Relaxed crystal structures

Ba2GdNiO6 (Fm-3m), relaxed in r2SCAN+U:
{"group": "Fm-3m", "cell": {"a": 8.243}, "sites": [["Ba", "8c", 0.25, 0.25, 0.25], ["Gd", "4b", 0.5, 0.5, 0.5], ["Ni", "4a", 0, 0, 0], ["O", "24e", 0.228, 0, 0]]}

BaNi2O6 (P-31m), relaxed in r2SCAN+U:
{"group": "P-31m", "cell": {"a": 4.819, "c": 5.876}, "sites": [["Ba", "1a", 0, 0, 0], ["Ni", "2d", "1/3", "2/3", 0.5], ["O", "6k", 0.3814, 0, 0.3212]]}

Ba2Ni3O8 (R-3m), relaxed in r2SCAN+U:
{"group": "R-3m", "cell": {"a": 5.86, "c": 17.405}, "sites": [["Ba", "6c", 0, 0, 0.1445], ["Ni", "9e", 0.5, 0, 0], ["O", "6c", 0, 0, 0.3891], ["O", "18h", 0.8143, 0.1857, 0.0553]]}
